Relaxed structures: I4/mmm Ba2ZrO4(001) on Pbam PbZrO3(001)

4 cells of Ba2ZrO4(001) on 1 of PbZrO3(001), with [1-10] along [100]; the film is strained by −0.2% and −0.6% in the plane and +0.5% along its normal. The learned potential PET-MAD placed the film on the substrate, for up to three pairs of terminations. DFT then relaxed up to 6 Å on each side of the interface, with the rest of the substrate held and the rest of the film rigid, and the same atoms of each slab alone.

The interface (24 Ba, 120 O, 24 Pb and 36 Zr atoms), relaxed in r2SCAN+rVV10:
204
Lattice="5.8805 0 0 0 11.8044 0 0 0 56" pbc="T T F"
Pb 0.816 1.592 6.71
Pb 3.759 4.315 6.709
O 4.185 7.847 7.013
O 1.24 9.854 7.013
Pb 4.792 10.034 7.046
Pb 1.85 7.668 7.052
O 4.606 2.264 7.176
O 1.671 3.641 7.175
O 0.28 0.316 8.602
O 3.228 5.578 8.608
O 0.258 6.092 8.844
O 3.192 11.617 8.841
Zr 4.489 7.271 8.979
Zr 1.544 10.436 8.978
Zr 4.364 1.495 9.113
Zr 1.427 4.406 9.112
O 2.529 8.52 9.118
O 5.467 9.186 9.117
O 2.973 2.888 9.619
O 0.034 3.013 9.617
O 4.12 7.146 11.043
O 1.182 10.557 11.042
O 4.71 1.018 11.122
Pb 1.242 1.543 11.1
Pb 4.179 4.365 11.1
O 1.774 4.884 11.123
Pb 1.685 7.46 11.111
Pb 4.629 10.252 11.113
O 0.182 2.816 12.884
O 3.122 3.086 12.884
O 2.759 8.718 12.884
O 5.699 8.989 12.884
Zr 4.36 1.469 13.149
Zr 1.42 4.433 13.149
Zr 4.46 7.371 13.149
Zr 1.52 10.335 13.149
O 2.94 0 13.33
O 0 5.902 13.33
O 0 0 13.537
O 2.94 5.902 13.537
Pb 1.189 1.45 15.195
O 4.562 1.858 15.195
O 1.622 4.045 15.195
Pb 4.129 4.452 15.195
Pb 1.752 7.352 15.195
O 4.259 7.76 15.195
O 1.319 9.947 15.195
Pb 4.692 10.354 15.195
O 0 0 16.852
O 2.94 5.902 16.852
O 2.94 0 17.059
O 0 5.902 17.059
Zr 4.36 1.469 17.24
Zr 1.42 4.433 17.24
Zr 4.46 7.371 17.24
Zr 1.52 10.335 17.24
O 0.182 2.816 17.505
O 3.122 3.086 17.505
O 2.759 8.718 17.505
O 5.699 8.989 17.505
O 4.705 1.11 19.291
Pb 1.231 1.52 19.291
Pb 4.172 4.382 19.291
O 1.764 4.792 19.291
O 4.116 7.013 19.291
Pb 1.709 7.422 19.291
Pb 4.649 10.284 19.291
O 1.176 10.694 19.291
O 0.182 2.816 21.077
O 3.122 3.086 21.077
O 2.759 8.718 21.077
O 5.699 8.989 21.077
Zr 4.36 1.469 21.342
Zr 1.42 4.433 21.342
Zr 4.46 7.371 21.342
Zr 1.52 10.335 21.342
O 2.94 0 21.523
O 0 5.902 21.523
O 0 0 21.73
O 2.94 5.902 21.73
Pb 1.189 1.45 23.388
O 4.562 1.858 23.388
O 1.622 4.045 23.388
Pb 4.129 4.452 23.388
Pb 1.752 7.352 23.388
O 4.259 7.76 23.388
O 1.319 9.947 23.388
Pb 4.692 10.354 23.388
O 0 0 25.045
O 2.94 5.902 25.045
O 2.941 0.001 25.276
O 5.88 5.901 25.278
Zr 4.36 1.473 25.43
Zr 1.42 4.43 25.43
Zr 4.461 7.375 25.43
Zr 1.522 10.334 25.429
O 0.199 2.803 25.695
O 3.139 3.1 25.695
O 2.745 8.707 25.696
O 5.685 8.999 25.697
O 4.706 1.133 27.479
Pb 1.204 1.519 27.505
Pb 4.145 4.389 27.504
O 1.767 4.769 27.479
O 4.115 7.034 27.479
Pb 1.735 7.421 27.504
Pb 4.677 10.289 27.504
O 1.176 10.672 27.479
O 0.145 2.854 29.384
O 3.084 3.048 29.389
O 2.793 8.752 29.384
O 5.734 8.955 29.382
Zr 4.405 1.448 29.554
Zr 1.465 4.457 29.554
Zr 4.417 7.35 29.554
Zr 1.477 10.36 29.554
O 0.003 5.905 29.718
O 2.945 11.802 29.721
O 0.004 0.002 29.832
O 2.944 5.9 29.835
Ba 1.458 1.481 31.637
O 4.408 1.659 31.641
O 1.46 4.245 31.641
Ba 4.398 4.425 31.637
Ba 1.485 7.381 31.637
O 4.421 7.563 31.64
O 1.476 10.145 31.64
Ba 4.426 10.329 31.637
O 2.938 0.004 33.664
O 2.938 5.907 33.653
O 5.878 5.899 33.669
O 5.878 11.801 33.656
Zr 4.41 1.484 33.769
O 0.008 2.943 33.841
O 2.948 2.96 33.836
Zr 1.469 4.42 33.769
Zr 4.415 7.387 33.769
O 0.004 8.853 33.84
O 2.944 8.855 33.837
Zr 1.474 10.322 33.769
Ba 1.473 1.456 35.718
Ba 4.41 4.45 35.718
Ba 1.475 7.358 35.718
Ba 4.413 10.351 35.718
O 4.41 1.382 35.863
O 1.478 4.521 35.863
O 4.406 7.285 35.863
O 1.472 10.422 35.863
O 1.472 1.475 38.354
O 4.412 4.426 38.354
O 1.472 7.377 38.354
O 4.412 10.328 38.354
Ba 4.412 1.477 38.485
Ba 1.472 4.428 38.485
Ba 4.412 7.379 38.485
Ba 1.472 10.331 38.485
O 0.001 0.001 40.479
O 2.941 -0.001 40.478
Zr 1.472 1.476 40.479
O 0 2.95 40.478
O 2.942 2.953 40.479
Zr 4.412 4.427 40.479
O 0.001 5.904 40.479
O 2.941 5.901 40.478
Zr 1.472 7.378 40.479
O 0 8.852 40.478
O 2.942 8.855 40.479
Zr 4.412 10.329 40.479
Ba 4.413 1.477 42.473
Ba 1.472 4.428 42.473
Ba 4.413 7.38 42.473
Ba 1.472 10.331 42.473
O 1.472 1.477 42.604
O 4.413 4.428 42.604
O 1.472 7.379 42.604
O 4.413 10.33 42.604
O 4.409 1.479 45.076
O 1.468 4.43 45.076
O 4.409 7.381 45.076
O 1.468 10.332 45.076
Ba 1.471 1.479 45.214
Ba 4.412 4.43 45.214
Ba 1.471 7.381 45.214
Ba 4.412 10.332 45.214
O 2.939 0.002 47.226
Zr 4.411 1.477 47.23
O 2.936 2.949 47.223
O 5.88 2.953 47.226
Zr 1.471 4.428 47.23
O 2.939 5.904 47.226
O 5.876 5.9 47.223
Zr 4.411 7.38 47.23
O 2.936 8.851 47.223
O 5.88 8.855 47.226
Zr 1.471 10.331 47.23
O 5.876 11.802 47.223
Ba 1.479 1.481 49.184
Ba 4.419 4.432 49.184
Ba 1.479 7.383 49.184
Ba 4.419 10.334 49.184
O 4.405 1.474 49.298
O 1.465 4.425 49.298
O 4.405 7.377 49.298
O 1.465 10.328 49.298

The strained slab of I4/mmm Ba2ZrO4(001) alone (24 Ba, 48 O and 12 Zr atoms), relaxed in r2SCAN+rVV10:
84
Lattice="5.8805 0 0 0 11.8044 0 0 0 30.72" pbc="T T F"
O 4.529 1.622 6.538
O 1.355 4.279 6.538
O 4.53 7.526 6.537
O 1.355 10.182 6.538
Ba 1.435 1.529 6.638
Ba 4.469 4.362 6.636
Ba 1.434 7.432 6.638
Ba 4.469 10.265 6.636
O 2.989 5.857 8.486
O 2.989 11.759 8.486
O 0.05 0.042 8.589
Zr 4.415 1.472 8.603
O 2.902 2.906 8.617
Zr 1.477 4.426 8.603
O 0.05 5.944 8.588
Zr 4.415 7.375 8.603
O 2.902 8.808 8.617
Zr 1.477 10.328 8.604
O 5.843 2.992 8.722
O 5.843 8.894 8.722
Ba 1.482 1.462 10.62
Ba 4.4 4.445 10.621
Ba 1.482 7.364 10.62
Ba 4.4 10.348 10.621
O 4.362 1.399 10.743
O 1.532 4.498 10.743
O 4.363 7.301 10.743
O 1.532 10.4 10.743
O 1.473 1.475 13.233
O 4.413 4.426 13.233
O 1.473 7.377 13.233
O 4.413 10.328 13.233
Ba 4.413 1.478 13.364
Ba 1.473 4.429 13.364
Ba 4.413 7.38 13.364
Ba 1.473 10.331 13.364
O 0.003 0.002 15.358
O 2.942 -0.001 15.357
Zr 1.473 1.476 15.358
O 0.001 2.95 15.357
O 2.943 2.953 15.358
Zr 4.413 4.428 15.358
O 0.003 5.904 15.358
O 2.942 5.902 15.357
Zr 1.473 7.379 15.358
O 0.001 8.853 15.357
O 2.943 8.855 15.358
Zr 4.413 10.33 15.358
Ba 4.414 1.478 17.352
Ba 1.474 4.429 17.352
Ba 4.414 7.38 17.352
Ba 1.474 10.331 17.352
O 1.474 1.477 17.483
O 4.414 4.428 17.483
O 1.474 7.379 17.483
O 4.414 10.33 17.483
O 4.41 1.479 19.956
O 1.469 4.43 19.956
O 4.41 7.381 19.956
O 1.469 10.332 19.956
Ba 1.472 1.479 20.093
Ba 4.413 4.43 20.093
Ba 1.472 7.381 20.093
Ba 4.413 10.332 20.093
O 2.94 0.002 22.105
Zr 4.412 1.478 22.109
O 2.937 2.949 22.102
O 0 2.953 22.105
Zr 1.472 4.429 22.109
O 2.94 5.904 22.105
O 5.877 5.9 22.102
Zr 4.412 7.38 22.109
O 0 8.855 22.105
O 2.937 8.851 22.102
Zr 1.472 10.331 22.109
O 5.877 11.802 22.102
Ba 1.48 1.481 24.063
Ba 4.42 4.432 24.063
Ba 1.48 7.383 24.063
Ba 4.42 10.334 24.063
O 4.407 1.475 24.177
O 1.466 4.426 24.177
O 4.407 7.377 24.177
O 1.466 10.328 24.177

The interface (24 Ba, 120 O, 24 Pb and 36 Zr atoms), relaxed in r2SCAN+rVV10:
204
Lattice="5.8805 0 0 0 11.8044 0 0 0 56" pbc="T T F"
Pb 1.123 1.361 6.815
Pb 4.069 4.543 6.823
Pb 1.805 7.257 6.83
Pb 4.75 10.448 6.83
O 4.814 0.945 6.954
O 1.878 4.953 6.954
O 3.997 6.843 6.956
O 1.06 10.867 6.955
O 0.334 2.697 8.635
O 3.272 3.201 8.634
O 2.614 8.608 8.635
O 5.556 9.095 8.63
Zr 4.384 1.483 8.92
Zr 1.443 4.419 8.921
Zr 4.435 7.383 8.92
Zr 1.496 10.324 8.92
O 5.875 5.896 8.988
O 2.944 11.802 8.991
O 2.935 5.903 9.458
O 5.878 11.8 9.46
Pb 1.174 1.439 10.995
O 4.551 1.85 10.983
O 1.608 4.05 10.983
Pb 4.113 4.468 10.996
Pb 1.763 7.347 10.997
O 4.275 7.749 10.982
O 1.337 9.956 10.983
Pb 4.701 10.369 10.997
O 0 0 12.647
O 2.94 5.902 12.647
O 2.94 0 12.854
O 0 5.902 12.854
Zr 4.36 1.469 13.034
Zr 1.42 4.433 13.034
Zr 4.46 7.371 13.034
Zr 1.52 10.335 13.034
O 0.182 2.816 13.3
O 3.122 3.086 13.3
O 2.759 8.718 13.3
O 5.699 8.989 13.3
O 4.705 1.11 15.086
Pb 1.231 1.52 15.086
Pb 4.172 4.382 15.086
O 1.764 4.792 15.086
O 4.116 7.013 15.086
Pb 1.709 7.422 15.086
Pb 4.649 10.284 15.086
O 1.176 10.694 15.086
O 0.182 2.816 16.872
O 3.122 3.086 16.872
O 2.759 8.718 16.872
O 5.699 8.989 16.872
Zr 4.36 1.469 17.137
Zr 1.42 4.433 17.137
Zr 4.46 7.371 17.137
Zr 1.52 10.335 17.137
O 2.94 0 17.317
O 0 5.902 17.317
O 0 0 17.524
O 2.94 5.902 17.524
Pb 1.189 1.45 19.182
O 4.562 1.858 19.182
O 1.622 4.045 19.182
Pb 4.129 4.452 19.182
Pb 1.752 7.352 19.182
O 4.259 7.76 19.182
O 1.319 9.947 19.182
Pb 4.692 10.354 19.182
O 0 0 20.84
O 2.94 5.902 20.84
O 2.94 0 21.047
O 0 5.902 21.047
Zr 4.36 1.469 21.227
Zr 1.42 4.433 21.227
Zr 4.46 7.371 21.227
Zr 1.52 10.335 21.227
O 0.182 2.816 21.493
O 3.122 3.086 21.493
O 2.759 8.718 21.493
O 5.699 8.989 21.493
O 4.705 1.11 23.279
Pb 1.231 1.52 23.279
Pb 4.172 4.382 23.279
O 1.764 4.792 23.279
O 4.116 7.013 23.279
Pb 1.709 7.422 23.279
Pb 4.649 10.284 23.279
O 1.176 10.694 23.279
O 0.21 2.796 25.092
O 3.144 3.094 25.078
O 2.723 8.689 25.098
O 5.67 9.005 25.083
Zr 4.359 1.457 25.328
Zr 1.423 4.445 25.329
Zr 4.464 7.358 25.327
Zr 1.52 10.348 25.328
O 0.009 5.907 25.482
O 2.947 11.795 25.483
O 2.954 5.888 25.718
O 0.003 11.801 25.721
Pb 1.141 1.503 27.385
O 4.564 1.821 27.371
O 1.63 4.069 27.371
Pb 4.085 4.424 27.387
Pb 1.801 7.416 27.385
O 4.26 7.724 27.37
O 1.316 9.967 27.37
Pb 4.736 10.318 27.389
O 0.009 0.003 29.196
O 2.963 5.878 29.201
Zr 4.366 1.491 29.449
Zr 1.428 4.41 29.449
O 0.015 5.913 29.409
O 2.956 11.786 29.407
Zr 4.456 7.394 29.45
Zr 1.514 10.312 29.45
O 0.07 2.888 29.633
O 3.004 3 29.646
O 2.847 8.765 29.625
O 5.794 8.928 29.636
O 4.463 1.316 31.538
Ba 1.465 1.474 31.53
Ba 4.405 4.428 31.528
O 1.515 4.58 31.538
O 4.362 7.224 31.538
Ba 1.472 7.375 31.534
Ba 4.413 10.329 31.533
O 1.427 10.479 31.537
O 2.943 2.948 33.565
O 0.003 2.951 33.568
O 0.004 8.842 33.567
O 2.944 8.861 33.57
O 2.935 0.003 33.709
Zr 4.412 1.468 33.665
Zr 1.472 4.431 33.665
O 2.936 5.904 33.736
O 5.876 5.897 33.709
Zr 4.407 7.37 33.667
Zr 1.467 10.334 33.667
O 5.875 11.797 33.737
Ba 1.47 1.493 35.615
Ba 4.41 4.405 35.614
Ba 1.467 7.395 35.615
Ba 4.407 10.308 35.615
O 4.408 1.558 35.76
O 1.47 4.341 35.76
O 4.412 7.459 35.76
O 1.472 10.244 35.761
O 1.469 1.472 38.252
O 4.409 4.423 38.252
O 1.469 7.374 38.252
O 4.409 10.325 38.252
Ba 4.409 1.474 38.382
Ba 1.469 4.425 38.382
Ba 4.409 7.376 38.382
Ba 1.469 10.327 38.382
Zr 1.469 1.473 40.376
O 2.938 2.95 40.376
O 5.878 2.947 40.376
Zr 4.409 4.424 40.376
O 2.937 5.898 40.376
O 5.879 5.901 40.376
Zr 1.469 7.375 40.376
O 5.878 8.849 40.376
O 2.938 8.852 40.376
Zr 4.409 10.326 40.376
O 2.937 11.8 40.376
O 5.879 11.803 40.376
Ba 4.409 1.474 42.37
Ba 1.469 4.425 42.37
Ba 4.409 7.377 42.37
Ba 1.469 10.328 42.37
O 1.469 1.474 42.501
O 4.41 4.425 42.501
O 1.469 7.376 42.501
O 4.41 10.327 42.501
O 4.405 1.475 44.974
O 1.465 4.426 44.974
O 4.405 7.378 44.974
O 1.465 10.329 44.974
Ba 1.468 1.476 45.112
Ba 4.408 4.427 45.112
Ba 1.468 7.378 45.112
Ba 4.408 10.329 45.112
Zr 4.408 1.474 47.127
O 2.932 2.946 47.12
O 5.876 2.95 47.124
Zr 1.468 4.426 47.127
O 2.936 5.901 47.124
O 5.873 5.897 47.12
Zr 4.408 7.377 47.127
O 2.932 8.848 47.12
O 5.876 8.852 47.124
Zr 1.468 10.328 47.127
O 2.936 11.803 47.124
O 5.873 11.799 47.12
Ba 1.475 1.478 49.082
Ba 4.415 4.429 49.082
Ba 1.475 7.38 49.082
Ba 4.415 10.331 49.082
O 4.402 1.471 49.196
O 1.462 4.422 49.196
O 4.402 7.373 49.196
O 1.462 10.325 49.196
